Relaxed surfaces of CoPd7 (I4/mmm)

Miller indices refer to the conventional cell with roughly a = 3.9 Å, c = 15.7 Å. A slab's termination, or an adsorbate's site, needn't be the most stable one. Unless it was free, the lattice is the bulk crystal's, which may come from another functional.

A (114) slab with O added as an adsorbate (Co8OPd56, net moment 34.6 μB), relaxed in RPBE with the first 32 atoms held:
65
Lattice="2.7835 9.6738 0 -11.1339 0 0 0 0 21.1922" pbc="T T F"
Pd -9.763 2.354 5.891
Pd -6.938 2.354 5.891
Pd -4.196 2.354 5.891
Pd -1.371 2.354 5.891
Pd -5.567 4.828 5.934
Pd 0 4.828 5.934
Pd -5.567 9.651 5.935
Pd 0 9.651 5.935
Pd -8.35 4.85 5.951
Pd -2.783 4.85 5.951
Pd -6.956 7.322 5.96
Pd -4.178 7.322 5.96
Pd -1.389 7.322 5.96
Pd 1.389 7.322 5.96
Co -5.567 0.02 6.117
Co 0 0.02 6.117
Pd -9.733 0.769 8.194
Pd -6.968 0.769 8.194
Pd -4.166 0.769 8.194
Pd -1.401 0.769 8.194
Pd -8.35 3.234 8.201
Pd -5.567 3.241 8.211
Pd -2.783 3.234 8.201
Pd 0 3.241 8.211
Pd -8.35 8.06 8.225
Co -5.567 8.063 8.169
Pd -2.783 8.06 8.225
Co 0 8.063 8.169
Pd -6.959 5.714 8.255
Pd -4.175 5.714 8.255
Pd -1.392 5.714 8.255
Pd 1.392 5.714 8.255
Pd -6.958 8.833 10.432
Pd -4.18 8.837 10.435
Pd -1.388 8.828 10.439
Pd 1.391 8.825 10.436
Pd -8.366 1.646 10.51
Pd -5.567 1.623 10.476
Pd -2.769 1.642 10.511
Pd -0.001 1.631 10.494
Pd -9.738 4.11 10.515
Pd -6.965 4.094 10.487
Pd -4.168 4.091 10.488
Pd -1.396 4.109 10.516
Co -8.347 6.475 10.519
Pd -5.564 6.483 10.463
Co -2.787 6.475 10.521
Pd -0.003 6.478 10.475
Co -5.566 4.843 12.574
Pd -8.351 0.021 12.744
Pd -2.785 0.008 12.742
Pd -8.267 4.905 12.749
Co 0.001 4.91 12.677
Pd -6.947 7.239 12.731
Pd -4.175 7.243 12.73
Pd -1.407 7.209 12.726
Pd 1.399 7.206 12.726
Pd -5.565 0.035 12.76
Pd -6.92 2.501 12.796
Pd -4.213 2.495 12.798
Pd -2.866 4.9 12.751
Pd 2.783 9.67 12.758
Pd -9.698 2.477 12.874
Pd -1.438 2.462 12.877
O -0.008 3.581 13.871

A (114) slab with O added as an adsorbate (Co8OPd56, net moment 34.8 μB), relaxed in RPBE with the first 32 atoms held:
65
Lattice="2.7835 9.6738 0 -11.1339 0 0 0 0 21.1922" pbc="T T F"
Pd -9.763 2.354 5.891
Pd -6.938 2.354 5.891
Pd -4.196 2.354 5.891
Pd -1.371 2.354 5.891
Pd -5.567 4.828 5.934
Pd 0 4.828 5.934
Pd -5.567 9.651 5.935
Pd 0 9.651 5.935
Pd -8.35 4.85 5.951
Pd -2.783 4.85 5.951
Pd -6.956 7.322 5.96
Pd -4.178 7.322 5.96
Pd -1.389 7.322 5.96
Pd 1.389 7.322 5.96
Co -5.567 0.02 6.117
Co 0 0.02 6.117
Pd -9.733 0.769 8.194
Pd -6.968 0.769 8.194
Pd -4.166 0.769 8.194
Pd -1.401 0.769 8.194
Pd -8.35 3.234 8.201
Pd -5.567 3.241 8.211
Pd -2.783 3.234 8.201
Pd 0 3.241 8.211
Pd -8.35 8.06 8.225
Co -5.567 8.063 8.169
Pd -2.783 8.06 8.225
Co 0 8.063 8.169
Pd -6.959 5.714 8.255
Pd -4.175 5.714 8.255
Pd -1.392 5.714 8.255
Pd 1.392 5.714 8.255
Pd -6.966 8.83 10.439
Pd -4.178 8.83 10.433
Pd -1.387 8.84 10.431
Pd 1.386 8.831 10.432
Pd -8.354 1.634 10.483
Pd -5.569 1.632 10.471
Pd -0.007 1.63 10.491
Pd -2.775 1.653 10.503
Pd -9.743 4.101 10.515
Pd -6.97 4.101 10.503
Pd -4.153 4.121 10.515
Pd -1.394 4.113 10.512
Co -8.356 6.472 10.523
Pd -5.575 6.486 10.46
Co -2.786 6.488 10.504
Pd 0 6.482 10.473
Co -5.559 4.85 12.585
Pd -8.358 0.005 12.74
Pd -2.786 0.025 12.739
Co 0.066 4.906 12.679
Pd -6.965 7.215 12.734
Pd -4.195 7.227 12.722
Pd 1.399 7.229 12.729
Pd -1.426 7.263 12.703
Pd -5.582 0.039 12.754
Pd -0.006 0.016 12.76
Pd -9.728 2.469 12.785
Pd -6.955 2.511 12.798
Pd -4.246 2.488 12.786
Pd -8.345 4.892 12.768
Pd -2.859 4.889 12.845
Pd -1.403 2.435 12.898
O -1.095 4.247 13.856

A (114) slab with O2H added as an adsorbate (Co8HO2Pd56, net moment 36 μB), relaxed in RPBE with the first 32 atoms held:
67
Lattice="2.7835 9.6738 0 -11.1339 0 0 0 0 21.1922" pbc="T T F"
Pd -9.763 2.354 5.891
Pd -6.938 2.354 5.891
Pd -4.196 2.354 5.891
Pd -1.371 2.354 5.891
Pd -5.567 4.828 5.934
Pd 0 4.828 5.934
Pd -5.567 9.651 5.935
Pd 0 9.651 5.935
Pd -8.35 4.85 5.951
Pd -2.783 4.85 5.951
Pd -6.956 7.322 5.96
Pd -4.178 7.322 5.96
Pd -1.389 7.322 5.96
Pd 1.389 7.322 5.96
Co -5.567 0.02 6.117
Co 0 0.02 6.117
Pd -9.733 0.769 8.194
Pd -6.968 0.769 8.194
Pd -4.166 0.769 8.194
Pd -1.401 0.769 8.194
Pd -8.35 3.234 8.201
Pd -5.567 3.241 8.211
Pd -2.783 3.234 8.201
Pd 0 3.241 8.211
Pd -8.35 8.06 8.225
Co -5.567 8.063 8.169
Pd -2.783 8.06 8.225
Co 0 8.063 8.169
Pd -6.959 5.714 8.255
Pd -4.175 5.714 8.255
Pd -1.392 5.714 8.255
Pd 1.392 5.714 8.255
Pd -6.961 8.826 10.436
Pd -4.183 8.831 10.429
Pd -1.395 8.832 10.438
Pd 1.388 8.831 10.434
Pd -8.352 1.64 10.487
Pd -5.57 1.633 10.477
Pd -2.79 1.64 10.488
Pd -0.004 1.627 10.479
Pd -9.733 4.097 10.492
Pd -6.956 4.115 10.529
Pd -4.183 4.113 10.526
Pd -1.404 4.096 10.49
Co -8.351 6.476 10.517
Pd -5.568 6.473 10.484
Co -2.786 6.476 10.517
Pd -0.003 6.482 10.465
Co -0.006 4.847 12.576
Pd -8.357 0.02 12.738
Pd -2.786 0.023 12.741
Pd -8.41 4.897 12.747
Pd -2.753 4.902 12.743
Pd -6.986 7.24 12.717
Pd -4.151 7.243 12.71
Pd -1.388 7.232 12.736
Pd 1.379 7.237 12.729
Pd -5.569 0.037 12.753
Pd -0.007 0.045 12.757
Pd -9.777 2.508 12.798
Pd -6.964 2.486 12.783
Pd -4.186 2.499 12.787
Pd -1.374 2.514 12.797
Co -5.561 4.861 12.79
O -5.876 4.855 14.58
H -4.134 5.555 15.021
O -4.91 5.305 15.575
